Relaxed structures from a DFT study of a Ga dangling bond (backed by two As and one O) near the interface of Al2O3 on Ga-terminated GaAs(001)

They can include metastable forms and reference structures, such as a clean host or a free molecule. Learned potentials proposed many of the starting structures, and made any amorphous part.

A reaction's end (Al56As48FGa56H2O95, net moment 1 μB), relaxed in r2SCAN:
258
Lattice="11.3358 0 0 0 11.3358 0 -0.0466 0.1965 31.2178" pbc="T T T"
Ga 8.603 8.743 0.105
O 1.713 3.975 0.208
Ga 2.563 8.771 0.233
Ga 8.163 2.726 0.256
Ga 5.827 5.519 0.312
Ga 0.205 11.162 0.442
Ga 5.269 0.421 0.498
H 0.817 3.808 0.548
Ga 2.969 2.787 1.077
As 9.842 4.252 1.369
As 1.24 7.114 1.479
As 7.081 7.268 1.496
As 4.093 10.017 1.703
As 9.853 10.029 1.746
As 6.952 1.443 1.87
As 4.362 4.468 1.942
As 1.344 1.323 1.996
Ga 8.494 5.728 2.908
Ga 5.6 8.571 3.018
Ga 11.144 2.905 3.089
Ga 2.695 5.866 3.081
Ga 11.297 8.507 3.056
Ga 8.43 0.038 3.217
Ga 5.696 2.958 3.322
Ga 2.821 11.301 3.334
As 1.327 4.322 4.459
As 9.857 7.105 4.458
As 4.184 7.202 4.512
As 6.991 9.933 4.538
As 4.214 1.498 4.629
As 9.826 1.489 4.592
As 7.147 4.415 4.557
As 1.323 9.893 4.597
Ga 11.277 5.724 5.92
Ga 5.616 5.773 5.92
Ga 8.439 8.513 5.924
Ga 11.265 0.041 5.964
Ga 5.632 0.056 6.002
Ga 2.733 2.93 5.958
Ga 8.458 2.933 6
Ga 2.782 8.548 6.001
As 4.199 4.341 7.337
As 1.341 1.475 7.372
As 7.036 1.503 7.39
As 9.879 4.333 7.39
As 1.346 7.132 7.377
As 7.017 7.145 7.384
As 4.187 9.987 7.395
As 9.852 9.951 7.351
Ga 2.768 0.067 8.803
Ga 8.462 0.058 8.764
Ga 5.585 2.911 8.785
Ga 11.266 2.893 8.793
Ga 2.79 5.741 8.773
Ga 8.438 5.727 8.802
Ga 5.611 8.577 8.8
Ga 11.269 8.561 8.798
As 4.19 1.482 10.205
As 9.855 1.462 10.211
As 1.367 4.317 10.158
As 7.01 4.313 10.22
As 4.176 7.175 10.211
As 9.838 7.159 10.211
As 1.355 9.981 10.232
As 7.045 10.003 10.183
Ga 8.402 2.846 11.629
Ga 2.745 2.898 11.578
Ga 11.299 5.742 11.559
Ga 5.606 5.774 11.619
Ga 8.429 8.589 11.621
Ga 5.635 11.401 11.601
Ga 11.284 0.077 11.655
Ga 2.772 8.575 11.683
As 9.89 4.295 12.924
As 4.141 4.332 12.951
As 6.976 7.24 13.05
As 4.253 10.018 13.048
As 6.989 1.442 13.103
As 1.37 1.52 13.054
As 1.325 7.112 13.054
As 9.87 9.964 13.054
Ga 8.482 5.748 14.235
Ga 2.882 0.153 14.43
Ga 5.483 2.934 14.394
Ga 11.266 2.967 14.438
Ga 2.77 5.685 14.444
Ga 11.303 8.578 14.494
Ga 8.426 11.301 14.497
Ga 5.538 8.592 14.604
As 6.985 4.431 15.566
As 9.862 1.479 15.799
As 9.825 7.036 15.813
As 1.577 9.963 15.771
As 1.345 4.305 15.949
As 3.994 7.167 15.9
As 4.112 1.64 15.982
As 7.077 9.945 16.088
Ga 8.215 2.888 16.878
Ga 0.218 0.188 16.962
Ga 5.618 5.797 17.041
Ga 5.805 0.395 17.214
Ga 0.153 5.977 17.307
Ga 8.202 8.013 17.335
Ga 2.37 2.72 17.592
Ga 2.644 8.571 17.665
O 6.981 1.782 17.878
O 6.662 7.143 17.942
O 0.897 7.678 17.889
H 5.037 4.725 18.041
O 1.279 1.237 18.179
O 8.696 3.701 18.44
O 11.155 10.41 18.417
O 4.311 8.4 18.632
O 4.777 11.23 18.681
Al 11.101 8.703 18.796
O 11.244 5.093 18.914
O 9.425 8.003 18.85
O 2.813 3.89 18.986
O 2.306 9.983 19.209
Al 7.535 2.441 19.488
Al 5.816 7.625 19.524
Al 1.11 11.294 19.544
Al 10.019 3.883 19.662
Al 4.006 9.756 19.773
Al 5.203 0.792 20.095
O 6.384 3.786 20.074
Al 4.384 4.053 20.055
Al 1.378 4.757 20.103
O 4.92 6.07 20.2
O 6.914 0.761 20.306
O 9.123 2.318 20.301
O 0.332 3.175 20.332
O 1.88 6.605 20.262
O 7.337 6.921 20.394
O 6.068 9.312 20.426
Al 8.879 7.694 20.568
O -0.02 8.606 20.575
O 4.346 2.237 20.674
O 9.042 4.923 20.848
Al 7.227 5.21 20.796
O 10.892 11.292 20.761
O 1.852 0.889 20.991
Al 3.465 6.702 21.019
O 8.734 9.374 21.1
O 3.82 8.454 21.153
Al 7.328 10.507 21.188
O 4.276 11.021 21.176
Al 9.732 1.136 21.342
O 3.088 4.665 21.253
Al 0.576 7.082 21.392
O 0.314 5.299 21.642
Al 10.402 9.81 21.575
Al 0.893 2.217 21.651
Al 3.384 1.194 21.809
O 9.889 7.144 22.035
O 8.561 0.252 22.214
Al 5.012 9.291 22.228
Al 9.994 5.271 22.378
O 6.751 5.221 22.515
O 10.765 1.856 22.608
O 2.162 2.755 22.798
O 6.462 10.339 22.827
O 3.54 6.558 22.896
Al 2.978 4.495 23.007
O 1.051 7.697 23.001
O 6.024 7.882 23.023
O 6.668 2.127 23.244
O 9.019 3.87 23.303
Al 5.382 6.196 23.315
O 10.745 9.701 23.311
O 3.98 0.869 23.452
Al 7.227 3.81 23.495
O 4.622 4.378 23.612
O 3.717 9.42 23.592
Al 7.649 0.36 23.738
Al 10.647 7.633 23.807
Al 2.648 7.93 23.771
Al 9.839 2.47 23.988
O 10.64 5.837 24.012
Al 7.127 8.872 24.069
O 1.484 0.705 24.263
Al 5.331 1.643 24.261
Al 3.071 10.908 24.449
O 2.032 4.456 24.538
Al 0.37 10.687 24.459
Al 1.539 2.584 24.59
O 8.232 10.203 24.552
O 8.768 7.82 24.654
O 8.752 1.411 24.822
O 11.16 3.097 24.941
O 1.75 9.711 25.012
O 6.803 4.228 25.142
O 5.272 6.296 25.073
O 6.412 0.514 25.193
Al 4.991 4.468 25.403
Al 10.877 4.815 25.382
O 4.68 2.662 25.518
O 2.326 7.202 25.451
Al 9.471 9.398 25.479
O 11.01 8.184 25.554
O 6.101 8.966 25.608
O 10.588 10.796 25.804
O 3.977 11.405 25.932
Al 2.251 5.479 25.984
Al 1.324 8.476 26.216
O 9.392 5.138 26.308
Al 5.842 7.346 26.332
Al 7.784 1.177 26.401
O 2.031 2.33 26.351
Al 5.642 10.538 26.355
Al 8.961 7.103 26.468
Al 3.696 1.74 26.592
Al 7.601 4.582 26.691
O 3.741 4.882 26.671
O 0.639 5.248 26.72
O 7.335 6.512 26.789
O 7.93 2.806 27.023
O 8.847 8.916 27.063
Al 10.536 11.121 27.533
O 6.658 0.188 27.598
O 4.604 7.232 27.589
Al 0.853 2.289 27.737
O 2.077 9.011 27.747
O 9.069 0.714 27.774
O 6.068 4.534 27.803
O 4.824 9.842 27.835
O 0.736 0.544 27.941
O 10.679 3.168 27.946
O 9.96 6.931 27.957
Al 10.399 5.181 28.065
O 4.331 1.687 28.213
Al 4.551 5.541 28.282
Al 9.025 2.653 28.416
Al 3.739 8.548 28.381
O 10.991 9.722 28.48
O 8.662 4.526 28.745
Al 9.629 8.58 28.706
Al 4.822 11.322 28.753
Al 1.405 10.359 28.895
O 1.849 2.837 29.093
Al 7.668 11.503 29.202
Al 6.991 4.868 29.29
O 3.164 5.286 29.269
O 3.011 11.284 29.283
Al 3.118 1.708 29.522
O 0.131 5.339 29.54
Al 1.714 4.563 29.688
O 5.756 6.08 29.719
O 8.387 9.904 29.677
O 8.219 1.877 29.84
O 3.5 8.447 30.058
O 5.984 11.455 30.074
F 10.847 1.075 30.335
O 9.703 7.797 30.379
O 1.168 10.121 30.689
O 6.907 4.223 30.922
O 3.919 1.947 31.054
Ga 10.75 6.346 31.06

A reaction's end (Al56As48FGa56HO95), relaxed in r2SCAN:
257
Lattice="11.3358 0 0 0 11.3358 0 -0.0466 0.1965 31.2178" pbc="T T T"
Ga 8.649 8.687 0.147
Ga 8.155 2.731 0.249
Ga 2.59 8.796 0.232
O 1.735 4.089 0.254
Ga 5.795 5.509 0.32
Ga 0.205 11.17 0.439
Ga 5.266 0.463 0.493
Ga 2.881 2.918 0.975
As 9.807 4.286 1.377
As 1.258 7.143 1.474
As 7.059 7.268 1.489
As 4.098 10.051 1.709
As 9.862 10.035 1.751
As 1.355 1.361 1.934
As 6.961 1.459 1.876
As 4.375 4.452 1.96
Ga 8.459 5.736 2.912
Ga 11.206 2.978 2.995
Ga 2.693 5.843 3.043
Ga 5.607 8.605 3.009
Ga 11.295 8.52 3.059
Ga 8.439 0.053 3.209
Ga 5.702 2.967 3.332
Ga 2.79 11.342 3.308
As 9.845 7.117 4.449
As 9.848 1.562 4.512
As 1.327 4.347 4.453
As 4.163 7.225 4.469
As 6.997 9.955 4.538
As 4.206 1.508 4.618
As 7.136 4.433 4.57
As 1.319 9.92 4.585
Ga 11.259 0.096 5.918
Ga 2.737 2.945 5.942
Ga 11.269 5.746 5.91
Ga 5.592 5.8 5.899
Ga 8.444 8.532 5.915
Ga 5.625 0.075 5.991
Ga 8.474 2.953 5.979
Ga 2.783 8.575 5.981
As 4.19 4.365 7.324
As 9.851 9.995 7.32
As 1.339 1.498 7.356
As 7.043 1.523 7.368
As 9.883 4.35 7.383
As 1.349 7.155 7.359
As 7.008 7.168 7.364
As 4.189 10.003 7.386
Ga 2.764 0.085 8.788
Ga 8.46 0.081 8.754
Ga 5.594 2.938 8.764
Ga 11.268 2.91 8.788
Ga 8.429 5.744 8.781
Ga 2.785 5.763 8.766
Ga 5.61 8.595 8.795
Ga 11.276 8.601 8.768
As 4.194 1.504 10.181
As 9.855 1.479 10.205
As 1.369 4.336 10.151
As 7.013 4.332 10.211
As 4.177 7.192 10.206
As 9.84 7.187 10.174
As 1.356 10.003 10.223
As 7.047 10.021 10.172
Ga 11.295 5.769 11.542
Ga 5.635 0.087 11.589
Ga 2.751 2.916 11.569
Ga 8.404 2.864 11.624
Ga 5.606 5.79 11.615
Ga 8.435 8.606 11.608
Ga 11.284 0.095 11.652
Ga 2.773 8.592 11.677
As 4.146 4.346 12.948
As 9.894 4.316 12.914
As 1.377 1.536 13.047
As 1.324 7.127 13.046
As 6.984 7.255 13.04
As 4.255 10.037 13.038
As 9.873 9.977 13.05
As 6.991 1.458 13.096
Ga 8.486 5.761 14.235
Ga 2.884 0.165 14.43
Ga 5.487 2.948 14.396
Ga 11.274 2.986 14.434
Ga 2.774 5.701 14.441
Ga 11.305 8.589 14.496
Ga 8.429 11.315 14.495
Ga 5.543 8.608 14.594
As 6.991 4.444 15.567
As 9.869 1.493 15.795
As 9.831 7.044 15.817
As 1.581 9.972 15.772
As 3.999 7.187 15.892
As 4.118 1.648 15.983
As 1.355 4.316 15.951
As 7.082 9.955 16.085
Ga 8.22 2.898 16.882
Ga 0.222 0.195 16.968
Ga 5.62 5.816 17.037
Ga 5.81 0.401 17.219
Ga 0.161 5.982 17.317
Ga 8.207 8.019 17.341
Ga 2.378 2.724 17.599
Ga 2.645 8.584 17.679
O 6.99 1.785 17.877
O 6.665 7.154 17.946
O 0.901 7.685 17.897
H 5.034 4.748 18.031
O 1.286 1.241 18.183
O 8.703 3.703 18.446
O 11.164 10.413 18.421
O 4.313 8.398 18.637
O 4.783 11.236 18.686
Al 11.103 8.706 18.809
O 11.252 5.091 18.92
O 9.427 8.007 18.857
O 2.825 3.889 18.993
O 2.315 9.985 19.212
Al 7.541 2.436 19.493
Al 5.818 7.622 19.534
Al 1.115 11.296 19.552
Al 10.027 3.879 19.67
Al 4.019 9.754 19.783
Al 5.207 0.794 20.105
O 6.387 3.783 20.075
Al 4.384 4.051 20.076
Al 1.382 4.757 20.12
O 4.917 6.063 20.212
O 6.919 0.76 20.311
O 9.131 2.31 20.301
O 0.34 3.173 20.341
O 1.879 6.606 20.277
O 7.341 6.913 20.397
O 6.073 9.311 20.426
Al 8.881 7.691 20.579
O -0.019 8.604 20.586
O 4.35 2.236 20.691
Al 7.235 5.201 20.803
O 10.896 11.286 20.768
O 9.047 4.915 20.856
O 1.856 0.888 20.998
Al 3.464 6.702 21.033
O 8.737 9.37 21.112
O 3.831 8.452 21.158
Al 7.331 10.504 21.197
O 4.281 11.02 21.182
Al 9.737 1.132 21.35
O 3.079 4.658 21.266
Al 0.574 7.079 21.409
Al 10.405 9.807 21.592
Al 0.898 2.215 21.664
O 0.313 5.294 21.652
Al 3.386 1.19 21.824
O 9.889 7.137 22.047
O 8.566 0.248 22.222
Al 5.015 9.284 22.246
Al 9.994 5.263 22.392
O 6.759 5.21 22.52
O 10.769 1.851 22.616
O 2.167 2.743 22.814
O 6.468 10.333 22.836
O 3.543 6.556 22.907
Al 2.976 4.487 23.025
O 1.051 7.686 23.019
O 6.034 7.876 23.026
O 6.672 2.11 23.257
O 9.021 3.855 23.308
Al 5.389 6.189 23.317
O 10.753 9.696 23.325
O 3.984 0.851 23.462
Al 7.231 3.796 23.502
O 4.627 4.373 23.609
O 3.719 9.408 23.605
Al 7.659 0.348 23.753
Al 10.647 7.623 23.83
Al 2.647 7.918 23.795
Al 9.843 2.459 24.001
O 10.635 5.826 24.026
Al 7.137 8.859 24.082
O 1.486 0.694 24.283
Al 5.336 1.619 24.274
Al 0.372 10.675 24.484
Al 3.073 10.897 24.464
Al 1.54 2.577 24.614
O 2.028 4.449 24.554
O 8.244 10.189 24.563
O 8.77 7.808 24.679
O 8.761 1.395 24.836
O 11.16 3.089 24.956
O 1.755 9.696 25.029
O 5.296 6.286 25.071
O 6.421 0.498 25.21
O 6.814 4.211 25.151
Al 5.003 4.454 25.398
Al 10.871 4.806 25.401
O 4.682 2.648 25.517
O 2.326 7.186 25.472
Al 9.472 9.384 25.512
O 11.015 8.17 25.575
O 6.11 8.956 25.617
O 10.594 10.779 25.832
O 3.984 11.396 25.942
Al 2.246 5.462 26.016
Al 1.33 8.462 26.238
O 9.389 5.129 26.33
Al 5.852 7.333 26.336
Al 7.794 1.154 26.42
O 2.034 2.323 26.373
Al 5.647 10.524 26.372
Al 8.96 7.091 26.502
Al 3.703 1.733 26.605
O 3.757 4.865 26.645
Al 7.603 4.563 26.707
O 0.627 5.24 26.737
O 7.335 6.498 26.813
O 7.935 2.784 27.038
O 8.862 8.901 27.099
O 4.613 7.227 27.582
Al 10.547 11.102 27.565
O 6.679 11.491 27.614
O 9.076 0.69 27.805
Al 0.866 2.29 27.777
O 6.056 4.518 27.802
O 2.087 9.004 27.766
O 4.826 9.832 27.847
O 0.746 0.534 27.96
O 10.68 3.16 27.977
O 9.948 6.912 27.996
Al 10.402 5.166 28.099
O 4.347 1.67 28.222
Al 4.517 5.53 28.26
Al 9.025 2.639 28.436
Al 3.748 8.528 28.392
O 11.006 9.702 28.511
O 8.642 4.509 28.76
Al 9.656 8.546 28.759
Al 4.828 11.306 28.775
Al 1.421 10.357 28.91
O 1.864 2.833 29.122
O 3.051 5.367 29.131
Al 7.689 11.46 29.22
Al 6.962 4.853 29.291
O 3.024 11.281 29.309
Al 3.135 1.711 29.538
O 0.107 5.343 29.581
O 5.7 6.041 29.726
O 8.417 9.838 29.711
Al 1.717 4.568 29.793
O 8.216 1.861 29.859
O 3.538 8.459 30.075
O 6.002 11.432 30.092
F 10.784 1 30.307
O 9.783 7.722 30.468
O 1.18 10.122 30.705
O 6.903 4.23 30.933
O 3.943 1.97 31.06
Ga 10.855 6.253 31.133

A reaction's end (Al56As48FGa56H2O95, net moment 1 μB), relaxed in HSE06:
258
Lattice="11.3358 0 0 0 11.3358 0 -0.0466 0.1965 31.2178" pbc="T T T"
Ga 8.637 8.678 0.137
Ga 8.146 2.738 0.24
O 1.777 4.117 0.223
Ga 2.602 8.758 0.23
Ga 5.792 5.495 0.311
Ga 0.174 11.122 0.388
Ga 5.244 0.462 0.477
Ga 2.866 2.911 0.964
As 9.759 4.32 1.412
As 1.25 7.12 1.47
As 7.045 7.266 1.486
As 4.086 10.048 1.707
As 9.852 10.003 1.764
As 1.332 1.351 1.928
As 6.95 1.451 1.864
As 4.374 4.437 1.959
Ga 8.444 5.763 2.938
Ga 11.186 2.986 2.986
Ga 2.688 5.829 3.041
Ga 5.597 8.605 3.006
Ga 11.301 8.501 3.064
Ga 8.431 0.046 3.204
Ga 5.705 2.962 3.333
Ga 2.787 11.346 3.309
As 9.837 1.562 4.506
As 1.319 4.34 4.454
As 9.84 7.122 4.471
As 4.154 7.221 4.465
As 6.988 9.952 4.539
As 4.206 1.509 4.622
As 7.127 4.436 4.579
As 1.311 9.921 4.583
Ga 11.25 0.098 5.915
Ga 2.729 2.943 5.944
Ga 11.265 5.74 5.917
Ga 5.581 5.8 5.903
Ga 8.438 8.539 5.926
Ga 5.621 0.072 5.995
Ga 8.467 2.951 5.981
Ga 2.778 8.574 5.98
As 4.181 4.364 7.329
As 9.846 10 7.327
As 1.332 1.495 7.358
As 7.037 1.523 7.373
As 9.877 4.345 7.39
As 1.343 7.155 7.362
As 7 7.167 7.368
As 4.184 10.001 7.389
Ga 2.759 0.083 8.79
Ga 8.457 0.084 8.763
Ga 5.588 2.938 8.767
Ga 11.264 2.907 8.794
Ga 8.423 5.743 8.784
Ga 2.78 5.764 8.772
Ga 5.604 8.593 8.801
Ga 11.271 8.603 8.771
As 4.188 1.504 10.185
As 9.852 1.479 10.216
As 1.364 4.335 10.157
As 7.008 4.332 10.217
As 4.172 7.191 10.214
As 9.835 7.186 10.177
As 1.353 10.001 10.228
As 7.042 10.021 10.178
Ga 11.291 5.77 11.546
Ga 5.631 0.089 11.593
Ga 2.748 2.915 11.576
Ga 8.399 2.865 11.631
Ga 5.605 5.79 11.622
Ga 8.431 8.604 11.613
Ga 11.284 0.094 11.658
Ga 2.768 8.591 11.683
As 9.892 4.316 12.921
As 4.144 4.347 12.957
As 6.981 7.255 13.049
As 4.251 10.037 13.042
As 1.375 1.534 13.056
As 6.987 1.459 13.105
As 1.321 7.126 13.053
As 9.873 9.974 13.053
Ga 8.485 5.761 14.245
Ga 2.884 0.163 14.44
Ga 5.484 2.948 14.408
Ga 11.274 2.988 14.439
Ga 2.773 5.703 14.45
Ga 11.302 8.588 14.503
Ga 8.429 11.314 14.494
Ga 5.541 8.612 14.597
As 6.989 4.444 15.581
As 9.868 1.492 15.796
As 9.83 7.047 15.827
As 1.579 9.966 15.781
As 3.996 7.198 15.9
As 4.116 1.647 15.994
As 1.355 4.317 15.958
As 7.083 9.957 16.083
Ga 8.22 2.892 16.894
Ga 0.222 0.197 16.975
Ga 5.618 5.827 17.048
Ga 5.816 0.401 17.23
Ga 0.161 5.983 17.326
Ga 8.201 8.028 17.346
Ga 2.378 2.724 17.607
Ga 2.642 8.589 17.692
O 6.996 1.78 17.89
O 0.899 7.687 17.905
H 5.027 4.753 18.042
O 6.661 7.168 17.954
O 1.291 1.237 18.183
O 11.17 10.414 18.429
O 8.708 3.689 18.458
O 4.312 8.398 18.646
O 4.798 11.228 18.695
Al 11.101 8.709 18.81
O 11.253 5.082 18.921
O 9.423 8.02 18.858
O 2.827 3.885 19.001
O 2.322 9.984 19.213
Al 7.547 2.439 19.501
Al 5.814 7.622 19.544
Al 1.122 11.292 19.551
Al 10.027 3.878 19.682
Al 4.024 9.752 19.791
Al 5.215 0.785 20.112
O 6.387 3.782 20.078
Al 4.385 4.045 20.077
Al 1.379 4.755 20.123
O 4.925 6.06 20.219
O 6.924 0.755 20.32
O 9.133 2.308 20.313
O 0.34 3.173 20.346
O 1.886 6.596 20.284
O 7.345 6.914 20.397
O 6.073 9.309 20.446
Al 8.882 7.696 20.579
O -0.02 8.598 20.584
O 4.355 2.23 20.686
Al 7.23 5.204 20.804
O 10.901 11.281 20.776
O 9.042 4.918 20.857
O 1.859 0.887 20.992
Al 3.471 6.691 21.038
O 8.739 9.374 21.109
O 3.839 8.442 21.16
Al 7.334 10.505 21.209
O 4.28 11.018 21.182
O 3.09 4.656 21.271
Al 9.739 1.125 21.352
Al 0.576 7.075 21.405
O 0.303 5.298 21.642
Al 10.406 9.8 21.59
Al 0.898 2.206 21.66
Al 3.388 1.19 21.817
O 9.89 7.143 22.044
O 8.569 0.245 22.229
Al 5.029 9.27 22.243
Al 9.991 5.269 22.386
O 6.761 5.209 22.521
O 10.769 1.847 22.612
O 2.172 2.736 22.803
O 6.476 10.327 22.845
O 3.555 6.552 22.908
Al 2.995 4.476 23.025
O 1.058 7.687 23.009
O 6.045 7.875 23.036
O 6.679 2.112 23.265
O 9.022 3.859 23.308
Al 5.397 6.188 23.322
O 10.755 9.687 23.323
O 3.992 0.856 23.452
Al 7.232 3.798 23.505
O 4.641 4.374 23.613
O 3.726 9.405 23.593
Al 7.667 0.353 23.76
Al 10.657 7.624 23.82
Al 2.656 7.919 23.781
Al 9.842 2.462 23.992
O 10.637 5.83 24.015
Al 7.139 8.87 24.088
O 1.494 0.681 24.256
Al 5.341 1.618 24.275
Al 3.085 10.895 24.444
O 2.042 4.433 24.545
Al 0.387 10.662 24.469
Al 1.541 2.568 24.593
O 8.252 10.193 24.568
O 8.779 7.816 24.68
O 8.768 1.4 24.839
O 11.168 3.095 24.928
O 1.772 9.694 25.015
O 5.309 6.284 25.073
O 6.429 0.502 25.209
O 6.822 4.21 25.153
Al 5.015 4.455 25.403
Al 10.869 4.805 25.386
O 4.68 2.647 25.513
O 2.333 7.187 25.455
Al 9.489 9.383 25.497
O 11.028 8.178 25.559
O 6.118 8.96 25.621
O 10.62 10.778 25.825
O 3.994 11.395 25.921
Al 2.25 5.464 25.995
Al 1.34 8.461 26.219
O 9.388 5.146 26.311
Al 5.861 7.334 26.332
Al 7.798 1.159 26.421
O 2.021 2.281 26.354
Al 5.652 10.529 26.368
Al 8.962 7.097 26.489
Al 3.7 1.723 26.588
O 3.756 4.868 26.629
Al 7.611 4.567 26.707
O 0.631 5.254 26.707
O 7.342 6.507 26.816
O 7.925 2.784 27.045
O 8.884 8.913 27.09
O 4.618 7.236 27.571
Al 10.529 11.085 27.551
O 6.685 11.486 27.601
Al 0.848 2.314 27.743
O 9.079 0.69 27.8
O 6.045 4.53 27.779
O 2.078 9.007 27.754
O 4.811 9.84 27.832
O 10.662 3.189 27.861
O 9.949 6.916 27.979
O 0.661 0.577 28.068
Al 10.405 5.172 28.066
O 4.328 1.657 28.208
Al 4.505 5.542 28.242
Al 9.03 2.656 28.434
Al 3.742 8.529 28.377
O 11.001 9.703 28.513
O 8.627 4.513 28.736
Al 9.656 8.54 28.752
Al 4.791 11.299 28.772
Al 1.409 10.338 28.919
O 1.862 2.854 29.08
O 3.02 5.404 29.079
Al 7.66 11.454 29.207
Al 6.946 4.854 29.268
O 2.99 11.286 29.289
Al 3.109 1.715 29.515
O 0.096 5.351 29.559
O 5.678 6.023 29.719
O 8.407 9.842 29.708
O 8.215 1.829 29.85
Al 1.712 4.587 29.765
O 3.551 8.471 30.058
O 5.973 11.425 30.075
F 10.636 2.685 30.431
O 9.768 7.716 30.454
H 10.869 1.777 30.665
O 1.183 10.061 30.701
O 6.898 4.224 30.904
O 3.913 1.957 31.041
Ga 10.833 6.236 31.12
